Relaxed surfaces of Ca5Ga7Ni6Rh6 (R-3m)

Miller indices refer to the conventional cell with roughly a = 5.4 Å, c = 45.6 Å. A slab's termination, or an adsorbate's site, needn't be the most stable one. Unless it was free, the lattice is the bulk crystal's, which may come from another functional.

A (0001) slab with Ca2Ga beyond the crystal's formula (Ca7Ga8Ni6Rh6), relaxed in r2SCAN:
27
Lattice="5.4266 0 0 -2.7133 4.6996 0 0 0 31.6361" pbc="T T F"
Ca 0 0 7.569
Ga 2.713 1.567 8.221
Ca 0 3.133 8.986
Rh 1.332 0.769 10.169
Rh 4.095 0.769 10.169
Rh 2.713 3.162 10.169
Ga 2.713 1.567 12.111
Ga 0 0 12.173
Ca 0 3.133 12.249
Ni 1.377 0.795 13.98
Ni 4.05 0.795 13.98
Ni 2.713 3.11 13.98
Ga 0 0 15.789
Ga 2.713 1.567 15.847
Ca 0 3.133 15.818
Ni 1.336 0.772 17.656
Ni 4.09 0.772 17.656
Ni 2.713 3.156 17.656
Ca 0 3.133 19.387
Ga 0 0 19.525
Ga 2.713 1.567 19.463
Rh 1.381 0.797 21.467
Rh 4.045 0.797 21.467
Rh 2.713 3.105 21.467
Ca 0 3.133 22.65
Ga 0 0 23.415
Ca 2.713 1.567 24.067

A (0001) slab with Ca4Ni2 beyond the crystal's formula (Ca14Ga14Ni14Rh12), relaxed in r2SCAN:
54
Lattice="5.4266 0 0 0 9.3992 0 0 0 31.6361" pbc="T T F"
Ca 0 9.188 7.544
Ca 2.713 4.891 7.55
Ga 2.713 1.561 8.229
Ni 0 6.271 8.271
Ca 0 3.14 8.887
Ca 2.713 7.834 9.04
Rh 2.713 3.175 10.146
Rh 1.321 0.787 10.162
Rh 4.105 0.787 10.162
Rh 1.335 5.472 10.206
Rh 4.091 5.472 10.206
Rh 0 7.82 10.212
Ga 2.713 1.576 12.099
Ga 2.713 4.708 12.146
Ca 0 3.123 12.195
Ga 0 6.266 12.168
Ga 0 9.384 12.158
Ca 2.713 7.845 12.277
Ni 1.364 0.796 13.967
Ni 4.062 0.796 13.967
Ni 2.713 3.138 13.971
Ni 1.358 5.476 14.002
Ni 4.069 5.476 14.002
Ni 0 7.819 14.013
Ga 0 0.019 15.796
Ga 2.713 1.575 15.806
Ca 0 3.133 15.818
Ga 2.713 4.691 15.83
Ga 0 6.248 15.84
Ca 2.713 7.833 15.818
Ni 1.358 0.79 17.634
Ni 4.069 0.79 17.634
Ni 0 7.846 17.623
Ni 2.713 3.128 17.665
Ni 1.364 5.47 17.67
Ni 4.062 5.47 17.67
Ca 0 3.143 19.441
Ca 2.713 7.821 19.359
Ga 0 0 19.468
Ga 2.713 1.558 19.49
Ga 2.713 4.69 19.537
Ga 0 6.281 19.479
Rh 1.335 0.794 21.43
Rh 4.091 0.794 21.43
Rh 0 7.845 21.424
Rh 2.713 3.092 21.49
Rh 1.321 5.479 21.474
Rh 4.105 5.479 21.474
Ca 2.713 7.831 22.596
Ca 0 3.126 22.75
Ga 2.713 4.705 23.407
Ni 0 9.394 23.365
Ca 2.713 1.375 24.086
Ca 0 6.477 24.092

A (0001) slab with Ca2 beyond the crystal's formula (Ca12Ga14Ni12Rh12), relaxed in r2SCAN:
50
Lattice="5.4266 0 0 0 9.3992 0 0 0 31.6361" pbc="T T F"
Ca 0 0.059 7.692
Ga 2.713 1.552 8.226
Ca 0 3.422 8.77
Ca 2.713 7.598 8.958
Rh 1.319 0.79 10.124
Rh 4.108 0.79 10.124
Rh 2.713 3.202 10.128
Rh 0 7.792 10.162
Rh 1.347 5.474 10.346
Rh 4.08 5.474 10.346
Ga 2.713 1.589 12.057
Ca 0 3.128 12.122
Ga 0 9.367 12.12
Ga 2.713 4.678 12.21
Ga 0 6.301 12.201
Ca 2.713 7.848 12.224
Ni 1.372 0.801 13.942
Ni 4.055 0.801 13.942
Ni 2.713 3.108 13.984
Ni 1.348 5.483 14.031
Ni 4.079 5.483 14.031
Ni 0 7.824 14.004
Ga 0 0.002 15.771
Ga 2.713 1.567 15.808
Ca 0 3.133 15.818
Ga 2.713 4.699 15.828
Ca 2.713 7.833 15.818
Ga 0 6.264 15.865
Ni 1.348 0.783 17.605
Ni 4.079 0.783 17.605
Ni 0 7.841 17.632
Ni 2.713 3.158 17.652
Ni 1.372 5.465 17.694
Ni 4.055 5.465 17.694
Ga 2.713 1.588 19.426
Ca 2.713 7.817 19.412
Ga 0 9.364 19.435
Ca 0 3.138 19.514
Ga 0 6.298 19.516
Ga 2.713 4.677 19.579
Rh 1.347 0.792 21.291
Rh 4.08 0.792 21.291
Rh 2.713 3.064 21.508
Rh 1.319 5.476 21.512
Rh 4.108 5.476 21.512
Rh 0 7.874 21.474
Ca 2.713 8.067 22.678
Ca 0 2.844 22.866
Ga 2.713 4.715 23.41
Ca 0 6.207 23.944

A (0001) slab with Ca5Ga4Ni6 beyond the crystal's formula (Ca10Ga11Ni12Rh6), relaxed in r2SCAN:
39
Lattice="5.4266 0 0 -2.7133 4.6996 0 0 0 37.6267" pbc="T T F"
Ca 0 0 6.699
Ga 0 3.133 7.464
Ca 2.713 1.567 8.196
Ni 0 1.504 9.271
Ni -1.411 3.948 9.271
Ni 1.411 3.948 9.271
Ga 0 3.133 11.074
Ga 0 0 11.156
Ca 2.713 1.567 11.509
Ni 0 1.592 12.981
Ni -1.335 3.904 12.981
Ni 1.335 3.904 12.981
Ga 0 0 14.788
Ga 0 3.133 14.84
Ca 2.713 1.567 14.963
Rh 0 1.55 16.774
Rh -1.371 3.924 16.774
Rh 1.371 3.924 16.774
Ca 2.713 1.567 18.18
Ga 0 3.133 18.813
Ca 0 0 19.447
Rh 2.713 0.016 20.852
Rh 1.371 2.342 20.852
Rh 4.056 2.342 20.852
Ca 0 0 22.663
Ga 2.713 1.567 22.839
Ga 0 3.133 22.787
Ni -1.335 2.362 24.646
Ni 1.335 2.362 24.646
Ni 0 4.675 24.646
Ca 0 0 26.117
Ga 2.713 1.567 26.471
Ga 0 3.133 26.553
Ni 2.713 0.063 28.356
Ni 1.411 2.318 28.356
Ni 4.015 2.318 28.356
Ca 0 0 29.431
Ga 0 3.133 30.162
Ca 2.713 1.567 30.928

A (0001) slab with Ca6Ga3Rh6 beyond the crystal's formula (Ca11Ga10Ni6Rh12), relaxed in r2SCAN:
39
Lattice="5.4266 0 0 -2.7133 4.6996 0 0 0 38.2495" pbc="T T F"
Ca 0 3.133 6.863
Ga 0 0 7.471
Ca 2.713 1.567 8.018
Rh 0 1.593 9.396
Rh -1.334 3.903 9.396
Rh 1.334 3.903 9.396
Ca 2.713 1.567 10.982
Ga 0 3.133 11.49
Ca 0 0 12.103
Rh 2.713 0.005 13.528
Rh 1.361 2.347 13.528
Rh 4.066 2.347 13.528
Ca 0 0 15.452
Ga 2.713 1.567 15.471
Ga 0 3.133 15.471
Ni -1.355 2.351 17.296
Ni 1.355 2.351 17.296
Ni 0 4.698 17.296
Ca 0 0 19.125
Ga 2.713 1.567 19.122
Ga 0 3.133 19.127
Ni 2.713 0.002 20.953
Ni 1.358 2.349 20.953
Ni 4.068 2.349 20.953
Ca 0 0 22.798
Ga 2.713 1.567 22.778
Ga 0 3.133 22.778
Rh -1.353 2.352 24.722
Rh 1.353 2.352 24.722
Rh 0 4.695 24.722
Ca 0 0 26.147
Ga 2.713 1.567 26.76
Ca 0 3.133 27.267
Rh 1.38 0.797 28.854
Rh 4.047 0.797 28.854
Rh 2.713 3.106 28.854
Ca 0 3.133 30.231
Ga 0 0 30.779
Ca 2.713 1.567 31.386

A (0001) slab with Ca6Ga3Rh6 beyond the crystal's formula (Ca11Ga10Ni6Rh12), relaxed in r2SCAN:
39
Lattice="5.4266 0 0 -2.7133 4.6996 0 0 0 38.2495" pbc="T T F"
Ca 0 0 6.733
Ga 0 3.133 7.5
Ca 2.713 1.567 8.03
Rh 0 1.499 9.412
Rh -1.415 3.95 9.412
Rh 1.415 3.95 9.412
Ca 2.713 1.567 10.997
Ga 0 3.133 11.428
Ca 0 0 12.215
Rh 2.713 0.001 13.525
Rh 1.357 2.349 13.525
Rh 4.069 2.349 13.525
Ca 0 0 15.505
Ga 2.713 1.567 15.469
Ga 0 3.133 15.461
Ni -1.351 2.353 17.294
Ni 1.351 2.353 17.294
Ni 0 4.693 17.294
Ca 0 0 19.125
Ga 2.713 1.567 19.115
Ga 0 3.133 19.134
Ni 2.713 0.007 20.956
Ni 1.363 2.346 20.956
Ni 4.064 2.346 20.956
Ca 0 0 22.744
Ga 2.713 1.567 22.788
Ga 0 3.133 22.78
Rh -1.356 2.35 24.725
Rh 1.356 2.35 24.725
Rh 0 4.699 24.725
Ca 0 0 26.034
Ga 2.713 1.567 26.822
Ca 0 3.133 27.253
Rh 1.298 0.75 28.838
Rh 4.128 0.75 28.838
Rh 2.713 3.201 28.838
Ca 0 3.133 30.219
Ga 2.713 1.567 30.75
Ca 0 0 31.517
